Relaxed surfaces of AgPt4Au (Cm)

Miller indices refer to the conventional cell with roughly a = 12.2 Å, b = 2.8 Å, c = 17.1 Å, beta = 103.3°. A slab's termination, or an adsorbate's site, needn't be the most stable one. Unless it was free, the lattice is the bulk crystal's, which may come from another functional.

A (001) slab (3 Ag, 3 Au and 12 Pt atoms), relaxed in RPBE with the first 10 atoms held:
18
Lattice="2.8457 0 0 -1.4228 6.1645 0 0 0 30.3981" pbc="T T F"
Pt 1.423 3.328 10.988
Pt 0 5.603 11.922
Pt 0 1.724 12.827
Pt 1.423 3.999 13.747
Pt 1.423 0.124 14.642
Pt 0 2.393 15.57
Pt 1.423 4.684 16.466
Pt 1.423 0.783 17.422
Pt 0 3.028 18.32
Pt 1.423 5.264 19.202
Au -0.001 0.396 7.305
Au 1.422 2.783 8.047
Pt -0.001 4.953 9.169
Pt 0 1.073 10.102
Ag 1.423 1.379 20.251
Ag 0.001 3.801 21.195
Ag 1.424 6.017 22.334
Au 1.424 2.225 23.136

A (001) slab with C added as an adsorbate (6 Ag, 6 Au, 1 C and 24 Pt atoms), relaxed in RPBE with the first 28 atoms held:
37
Lattice="5.6913 0 0 -1.4228 6.1645 0 0 0 30.3981" pbc="T T F"
Au 1.424 2.225 6.012
Au 4.269 2.225 6.012
Ag 1.424 6.017 6.815
Ag 4.269 6.017 6.815
Ag 0.001 3.801 7.953
Ag 2.846 3.801 7.953
Ag 1.423 1.379 8.897
Ag 4.269 1.379 8.897
Pt 1.423 5.264 9.946
Pt 4.268 5.264 9.946
Pt 0 3.028 10.828
Pt 2.846 3.028 10.828
Pt 1.423 0.783 11.726
Pt 4.268 0.783 11.726
Pt 1.423 4.684 12.682
Pt 4.268 4.684 12.682
Pt 0 2.393 13.578
Pt 2.846 2.393 13.578
Pt 1.423 0.124 14.506
Pt 4.268 0.124 14.506
Pt 1.423 3.999 15.401
Pt 4.268 3.999 15.401
Pt 0 1.724 16.321
Pt 2.846 1.724 16.321
Pt 0 5.603 17.226
Pt 2.846 5.603 17.226
Pt 1.423 3.328 18.16
Pt 4.268 3.328 18.16
Pt 2.825 1.109 19.032
Pt 0.011 1.108 19.055
Pt 0.023 4.968 20.016
Pt 2.866 4.998 20.019
Au 4.228 2.751 21.038
C 1.448 4.836 21.339
Au 0.03 0.474 21.871
Au 1.396 2.889 21.943
Au 2.853 0.55 22.216

A (001) slab (6 Ag, 6 Au and 24 Pt atoms), relaxed in RPBE with the first 28 atoms held:
36
Lattice="5.6913 0 0 -1.4228 6.1645 0 0 0 30.3981" pbc="T T F"
Au 1.424 2.225 6.012
Au 4.269 2.225 6.012
Ag 1.424 6.017 6.815
Ag 4.269 6.017 6.815
Ag 0.001 3.801 7.953
Ag 2.846 3.801 7.953
Ag 1.423 1.379 8.897
Ag 4.269 1.379 8.897
Pt 1.423 5.264 9.946
Pt 4.268 5.264 9.946
Pt 0 3.028 10.828
Pt 2.846 3.028 10.828
Pt 1.423 0.783 11.726
Pt 4.268 0.783 11.726
Pt 1.423 4.684 12.682
Pt 4.268 4.684 12.682
Pt 0 2.393 13.578
Pt 2.846 2.393 13.578
Pt 1.423 0.124 14.506
Pt 4.268 0.124 14.506
Pt 1.423 3.999 15.401
Pt 4.268 3.999 15.401
Pt 0 1.724 16.321
Pt 2.846 1.724 16.321
Pt 0 5.603 17.226
Pt 2.846 5.603 17.226
Pt 1.423 3.328 18.16
Pt 4.268 3.328 18.16
Pt 0 1.077 19.049
Pt 2.845 1.077 19.049
Pt -0.001 4.961 19.981
Pt 2.845 4.96 19.98
Au 1.425 2.797 21.112
Au 4.271 2.794 21.107
Au 0.001 0.407 21.847
Au 2.847 0.406 21.846

A (001) slab with CH3 added as an adsorbate (6 Ag, 6 Au, 1 C, 3 H and 24 Pt atoms), relaxed in RPBE with the first 28 atoms held:
40
Lattice="5.6913 0 0 -1.4228 6.1645 0 0 0 30.3981" pbc="T T F"
Au 1.424 2.225 6.012
Au 4.269 2.225 6.012
Ag 1.424 6.017 6.815
Ag 4.269 6.017 6.815
Ag 0.001 3.801 7.953
Ag 2.846 3.801 7.953
Ag 1.423 1.379 8.897
Ag 4.269 1.379 8.897
Pt 1.423 5.264 9.946
Pt 4.268 5.264 9.946
Pt 0 3.028 10.828
Pt 2.846 3.028 10.828
Pt 1.423 0.783 11.726
Pt 4.268 0.783 11.726
Pt 1.423 4.684 12.682
Pt 4.268 4.684 12.682
Pt 0 2.393 13.578
Pt 2.846 2.393 13.578
Pt 1.423 0.124 14.506
Pt 4.268 0.124 14.506
Pt 1.423 3.999 15.401
Pt 4.268 3.999 15.401
Pt 0 1.724 16.321
Pt 2.846 1.724 16.321
Pt 0 5.603 17.226
Pt 2.846 5.603 17.226
Pt 1.423 3.328 18.16
Pt 4.268 3.328 18.16
Pt 2.844 1.089 19.035
Pt 0.001 1.075 19.13
Pt -0.009 4.985 19.969
Pt 2.851 4.993 19.964
Au 1.426 2.829 21.073
Au 4.267 2.818 21.078
Au 2.844 0.428 21.797
Au 0 0.423 21.959
C 0.008 0.242 24.064
H -0.565 5.774 24.343
H 3.334 5.939 24.368
H 0.105 1.245 24.494

A (001) slab with CH3 added as an adsorbate (6 Ag, 6 Au, 1 C, 3 H and 24 Pt atoms), relaxed in RPBE with the first 28 atoms held:
40
Lattice="5.6913 0 0 -1.4228 6.1645 0 0 0 30.3981" pbc="T T F"
Au -0.001 0.396 6.055
Au 2.845 0.396 6.055
Au 1.422 2.783 6.797
Au 4.268 2.783 6.797
Pt -0.001 4.953 7.919
Pt 2.845 4.953 7.919
Pt 0 1.073 8.852
Pt 2.845 1.073 8.852
Pt 1.423 3.328 9.738
Pt 4.268 3.328 9.738
Pt 0 5.603 10.672
Pt 2.846 5.603 10.672
Pt 0 1.724 11.577
Pt 2.846 1.724 11.577
Pt 1.423 3.999 12.497
Pt 4.268 3.999 12.497
Pt 1.423 0.124 13.392
Pt 4.268 0.124 13.392
Pt 0 2.393 14.32
Pt 2.846 2.393 14.32
Pt 1.423 4.684 15.216
Pt 4.268 4.684 15.216
Pt 1.423 0.783 16.172
Pt 4.268 0.783 16.172
Pt 0 3.028 17.07
Pt 2.846 3.028 17.07
Pt 1.423 5.264 17.952
Pt 4.268 5.264 17.952
Ag 1.424 1.376 18.993
Ag 4.267 1.386 19.02
Ag -0.014 3.75 19.935
Ag 2.86 3.757 19.938
Ag 1.422 5.984 21.018
Ag 4.268 5.996 21.021
Au 1.425 2.189 21.826
Au 4.269 2.183 22.061
C 4.26 2.001 24.183
H 4.208 0.939 24.447
H -0.508 2.451 24.562
H 3.383 2.538 24.56
